Relaxed point defects in InAlSb2 (P-4m2)

Each is one defect in a periodic cell, named by the atoms that it adds and removes. Nearby atoms may have rearranged, and its site needn't be the most stable one. Unless it was free, the lattice is the bulk crystal's, which may come from another functional.

Sb in place of one In atom (Al24In23Sb49, charge +2), relaxed in r2SCAN+rVV10:
96
Lattice="0 8.9519 12.6803 8.9519 -13.4279 0 8.9519 13.4279 0" pbc="T T T"
In 8.953 0.006 0.019
In 8.954 4.489 0.006
In 4.543 0 0.069
In 13.361 0.002 0.075
Sb 8.949 -11.139 1.704
Sb 8.951 -6.722 1.691
Sb 4.496 -2.261 1.693
Sb 13.404 -2.263 1.694
Sb 8.951 -2.244 1.685
Sb 4.498 2.262 1.69
Sb 8.948 2.252 1.693
Sb 13.4 2.266 1.694
Sb 4.475 6.714 1.691
Sb 8.948 6.734 1.696
Sb 13.427 6.717 1.692
Sb 8.95 11.14 1.697
Al 6.71 -6.716 3.165
Al 11.189 -6.719 3.164
Al 6.73 -2.236 3.182
Al 11.168 -2.237 3.184
Al 2.291 2.204 3.188
Al 15.605 2.208 3.19
Al 6.723 2.25 3.191
Al 11.169 2.253 3.192
Al 6.706 6.722 3.171
Al 11.19 6.725 3.167
Al 6.658 11.221 3.187
Al 11.239 11.222 3.187
Sb 6.716 -4.48 4.644
Sb 11.187 -4.483 4.643
Sb 2.221 4.464 4.629
Sb 15.681 4.468 4.63
Sb 6.732 8.967 4.635
Sb 11.171 8.967 4.635
Sb 2.246 -0.003 4.682
Sb 6.72 0.003 4.65
Sb 11.185 0.003 4.65
Sb 15.659 -0.004 4.68
Sb 6.712 4.494 4.658
Sb 11.189 4.497 4.656
In 8.951 -4.476 6.328
In 8.952 0.02 6.342
In 4.463 4.474 6.335
In 8.951 4.487 6.345
In 13.438 4.476 6.333
In 4.475 8.964 6.321
In 8.952 8.959 6.349
In 13.427 8.964 6.321
In 8.952 17.882 6.337
In 4.507 -0.003 6.362
In 13.399 -0.004 6.36
In 8.951 13.425 6.361
Sb 8.947 -6.716 8.009
Sb 8.953 -2.24 8.014
Sb 4.475 2.243 8.025
Sb 8.951 2.248 8.026
Sb 13.426 2.243 8.022
Sb 4.47 6.73 8.02
Sb 8.949 6.72 8.028
Sb 13.426 6.731 8.021
Sb 4.475 11.171 8.042
Sb 8.954 11.187 8.036
Sb 13.433 11.172 8.044
Sb 8.95 15.665 8.033
Al 6.736 -2.187 9.5
Al 11.168 -2.187 9.498
Al 6.713 2.26 9.498
Al 11.188 2.261 9.496
Al 2.215 6.669 9.487
Al 6.709 6.711 9.506
Al 11.185 6.714 9.508
Al 15.675 6.667 9.488
Al 6.716 11.198 9.518
Al 11.189 11.201 9.52
Al 6.706 15.653 9.498
Al 11.191 15.655 9.5
Sb 6.696 0.024 10.985
Sb 11.215 0.025 10.984
Sb 2.264 4.463 10.983
Sb 6.72 4.483 10.985
Sb 11.184 4.483 10.984
Sb 15.637 4.459 10.982
Sb 2.312 8.951 10.979
Sb 6.718 8.951 10.977
Sb 11.189 8.954 10.979
Sb 15.591 8.951 10.984
Sb 6.724 13.431 10.988
Sb 11.185 13.434 10.991
In 8.956 0.049 12.619
In 8.95 17.86 12.61
Sb 8.952 -4.473 12.672
In 4.496 4.464 12.678
In 8.953 4.474 12.679
In 13.406 4.463 12.678
In 4.496 13.444 12.678
In 13.415 13.447 12.678

Sb in place of one Al atom (Al23In24Sb49, charge +2), relaxed in r2SCAN+rVV10:
96
Lattice="0 8.9519 12.6803 8.9519 -13.4279 0 8.9519 13.4279 0" pbc="T T T"
In 8.963 -0.011 0.003
In 13.417 -0.011 0.003
In 8.958 4.486 0.007
In 13.424 4.486 0.007
Sb 8.805 -11.188 1.565
Sb 4.625 2.238 1.567
Sb 8.938 -6.694 1.684
Sb 4.49 -2.255 1.688
Sb 8.958 -2.241 1.688
Sb 13.422 -2.242 1.688
Sb 8.959 2.235 1.673
Sb 13.42 2.236 1.673
Sb 4.49 6.732 1.687
Sb 8.957 6.717 1.687
Sb 13.424 6.716 1.689
Sb 8.938 11.175 1.684
Al 11.187 -6.667 3.116
Al 11.188 11.145 3.116
Al 6.701 -6.702 3.167
Al 6.727 -2.249 3.166
Al 11.189 -2.237 3.17
Sb 2.237 2.24 3.153
Al 6.775 2.236 3.231
Al 11.189 2.241 3.185
Al 15.605 2.24 3.228
Al 6.725 6.725 3.166
Al 11.188 6.717 3.17
Al 6.7 11.18 3.164
Sb 6.715 -4.476 4.647
Sb 6.74 -0.018 4.649
Sb 11.19 -0.002 4.646
Sb 15.643 -0.016 4.646
Sb 6.739 4.491 4.648
Sb 11.19 4.483 4.648
Sb 15.645 4.492 4.648
Sb 6.716 8.953 4.645
Sb 11.191 -4.477 4.654
Sb 11.189 8.957 4.654
Sb 2.238 4.599 4.767
Sb 11.189 13.308 4.767
In 8.949 -4.473 6.334
In 8.946 8.945 6.336
In 13.433 8.948 6.334
In 4.482 8.956 6.331
In 4.564 0.014 6.39
In 8.973 0.004 6.354
In 13.41 0.006 6.351
In 4.565 4.463 6.388
In 8.971 4.482 6.355
In 13.411 4.482 6.353
In 17.817 4.46 6.391
In 8.863 13.442 6.39
Sb 8.951 -6.702 8.027
Sb 8.948 -2.242 8.023
Sb 8.953 2.24 8.027
Sb 13.429 2.241 8.026
Sb 4.474 6.727 8.026
Sb 8.954 6.718 8.029
Sb 13.421 6.72 8.025
Sb 4.478 11.186 8.02
Sb 8.955 11.177 8.029
Sb 13.422 11.177 8.03
Sb 4.481 2.238 8.061
Sb 8.949 15.664 8.064
Al 6.715 -2.238 9.503
Al 11.189 -2.241 9.485
Al 6.733 2.245 9.524
Al 11.19 2.257 9.499
Al 2.236 6.695 9.499
Al 6.717 6.713 9.506
Al 11.187 6.722 9.51
Al 15.655 6.712 9.504
Al 6.706 11.191 9.505
Al 11.187 11.197 9.516
Al 6.694 15.673 9.524
Al 11.19 15.666 9.535
Sb 6.699 -0.005 10.984
Sb 11.193 -0.001 10.954
Sb 2.24 4.479 10.993
Sb 6.717 4.483 10.989
Sb 11.191 4.482 10.984
Sb 15.664 4.482 10.988
Sb 2.24 8.948 10.957
Sb 6.735 8.955 10.98
Sb 11.19 8.957 10.985
Sb 15.644 8.954 10.979
Sb 6.732 13.423 10.984
Sb 11.192 13.427 10.994
In 8.964 0.085 12.626
In 4.471 8.871 12.629
In 4.468 13.51 12.629
In 8.956 22.299 12.623
In 4.482 4.462 12.67
In 8.957 4.494 12.667
In 13.425 4.492 12.668
In 8.948 17.891 12.669

In in place of one Sb atom (Al24In25Sb47, charge -2), relaxed in r2SCAN+rVV10:
96
Lattice="0 8.9519 12.6803 8.9519 -13.4279 0 8.9519 13.4279 0" pbc="T T T"
In 4.473 -4.476 -0.001
In 8.948 -4.465 0.021
In 13.429 -4.476 -0.001
In 8.948 0.014 0.002
In 8.95 8.948 0.013
In 8.946 -13.272 0.094
In 8.951 -9.109 0.083
Sb 8.949 -6.723 1.641
Sb 8.952 11.196 1.648
Sb 4.465 -2.231 1.681
Sb 8.95 -2.216 1.692
Sb 13.436 -2.232 1.681
Sb 4.482 2.237 1.701
Sb 8.95 2.241 1.692
Sb 13.418 2.236 1.696
Sb 4.464 6.704 1.679
Sb 8.951 6.694 1.682
Sb 13.436 6.703 1.675
In 8.955 -11.189 1.815
Al 11.186 2.237 3.15
Al 15.686 2.238 3.14
Al 6.735 -6.714 3.159
Al 11.16 -6.715 3.158
Al 6.703 -2.227 3.17
Al 11.195 -2.228 3.168
Al 2.213 2.237 3.152
Al 6.712 2.237 3.152
Al 6.705 6.708 3.162
Al 11.193 6.706 3.159
Al 6.736 11.195 3.162
Al 11.164 11.193 3.163
Sb 6.711 -4.472 4.643
Sb 11.189 -4.473 4.641
Sb 15.635 -0.002 4.65
Sb 2.268 4.483 4.647
Sb 6.711 4.471 4.645
Sb 11.191 4.471 4.644
Sb 15.63 4.478 4.642
Sb 6.71 8.949 4.64
Sb 11.191 8.946 4.638
Sb 2.278 -0.007 4.657
Sb 6.711 0.007 4.656
Sb 11.196 0.007 4.654
In 8.947 -8.954 6.293
In 8.95 -4.479 6.341
In 8.955 -0.009 6.346
In 4.474 4.501 6.341
In 8.951 4.48 6.334
In 13.427 4.501 6.345
In 4.474 8.953 6.339
In 8.951 8.957 6.333
In 13.425 8.955 6.339
In 8.953 13.427 6.299
In 4.478 -0.031 6.366
In 13.434 -0.029 6.358
Sb 8.948 -6.734 8.013
Sb 8.951 -2.246 8.035
Sb 4.469 2.246 8.008
Sb 8.952 2.242 8.025
Sb 13.43 2.243 8.008
Sb 4.494 6.718 8.035
Sb 8.948 6.719 8.028
Sb 13.4 6.723 8.034
Sb 8.949 11.198 8.019
Sb 8.949 15.663 8.005
Sb 4.459 11.172 8.051
Sb 13.441 11.168 8.056
Al 6.717 -2.253 9.544
Al 11.182 -2.249 9.544
Al 6.696 2.237 9.498
Al 11.203 2.239 9.501
Al 2.242 6.714 9.496
Al 6.715 6.727 9.525
Al 11.177 6.728 9.525
Al 15.651 6.712 9.494
Al 6.712 11.19 9.51
Al 11.183 11.191 9.511
Al 6.713 15.663 9.497
Al 11.183 15.665 9.497
Sb 6.756 0.02 10.97
Sb 11.146 0.022 10.974
Sb 2.233 4.471 10.981
Sb 6.718 4.478 10.987
Sb 11.182 4.48 10.989
Sb 15.668 4.47 10.98
Sb 2.187 8.92 10.983
Sb 15.712 8.913 10.983
Sb 6.703 8.96 11.004
Sb 11.193 8.961 11.003
Sb 6.699 13.43 10.988
Sb 11.2 13.432 10.988
In 4.429 8.97 12.668
In 13.468 8.968 12.665
In 4.434 13.409 12.665
In 8.95 13.418 12.668
In 13.469 13.408 12.66

Al in place of one Sb atom (Al25In24Sb47, charge -2), relaxed in r2SCAN+rVV10:
96
Lattice="0 8.9519 12.6803 8.9519 -13.4279 0 8.9519 13.4279 0" pbc="T T T"
In 4.475 -4.475 0.003
In 8.95 -4.482 0.019
In 13.431 -4.475 0.003
In 8.95 0.01 0.002
In 8.952 8.964 0.016
In 8.949 -13.21 0.14
In 8.954 -9.166 0.136
Sb 8.951 -6.741 1.645
Sb 8.953 11.22 1.647
Sb 4.466 -2.228 1.682
Sb 8.953 -2.227 1.689
Sb 13.44 -2.228 1.681
Sb 4.46 2.238 1.708
Sb 8.95 2.241 1.693
Sb 13.439 2.24 1.703
Sb 4.465 6.703 1.68
Sb 8.953 6.705 1.684
Sb 13.44 6.703 1.679
Al 8.953 -11.188 1.77
Al 2.14 2.238 3.102
Al 11.196 2.24 3.15
Al 15.758 2.241 3.094
Al 6.739 -6.715 3.164
Al 11.161 -6.717 3.163
Al 6.705 -2.227 3.167
Al 11.198 -2.228 3.167
Al 6.703 2.24 3.152
Al 6.705 6.711 3.163
Al 11.197 6.709 3.162
Al 6.74 11.199 3.166
Al 11.163 11.197 3.165
Sb 6.715 -4.47 4.643
Sb 11.192 -4.472 4.643
Sb 2.263 0.008 4.64
Sb 15.649 0.014 4.636
Sb 2.258 4.469 4.634
Sb 6.709 4.473 4.648
Sb 11.195 4.473 4.647
Sb 15.644 4.467 4.631
Sb 11.194 8.949 4.641
Sb 6.713 8.951 4.642
Sb 6.712 0.008 4.655
Sb 11.197 0.008 4.652
In 8.95 -8.949 6.298
In 8.953 -4.475 6.343
In 8.955 -0.007 6.345
In 13.444 -0.018 6.346
In 4.463 4.492 6.338
In 8.952 4.479 6.336
In 13.44 4.492 6.341
In 4.476 8.955 6.342
In 8.953 8.957 6.335
In 13.429 8.957 6.341
In 8.954 13.426 6.302
In 4.467 -0.019 6.351
Sb 8.95 -6.729 8.018
Sb 8.953 -2.242 8.038
Sb 4.476 2.242 8.017
Sb 8.953 2.241 8.027
Sb 13.427 2.24 8.017
Sb 4.484 6.716 8.035
Sb 8.95 6.718 8.029
Sb 13.415 6.721 8.034
Sb 4.463 11.182 8.044
Sb 8.951 11.198 8.021
Sb 13.441 11.18 8.049
Sb 8.952 15.665 8.006
Al 6.717 -2.248 9.546
Al 11.187 -2.245 9.547
Al 6.705 2.228 9.51
Al 11.198 2.229 9.513
Al 2.237 6.723 9.509
Al 6.713 6.725 9.521
Al 11.184 6.726 9.521
Al 15.661 6.722 9.508
Al 6.712 11.192 9.51
Al 11.187 11.192 9.51
Al 6.716 15.665 9.499
Al 11.184 15.666 9.5
Sb 6.775 0.012 10.992
Sb 11.132 0.013 10.996
Sb 2.234 4.474 10.985
Sb 6.719 4.477 10.988
Sb 11.186 4.479 10.99
Sb 15.671 4.473 10.983
Sb 2.176 8.931 11
Sb 15.727 8.927 11.001
Sb 6.703 8.959 11.002
Sb 11.197 8.96 11.002
Sb 6.703 13.432 10.991
Sb 11.202 13.432 10.99
In 4.432 8.976 12.669
In 13.469 8.975 12.666
In 4.436 13.406 12.666
In 8.953 13.424 12.672
In 13.47 13.407 12.661
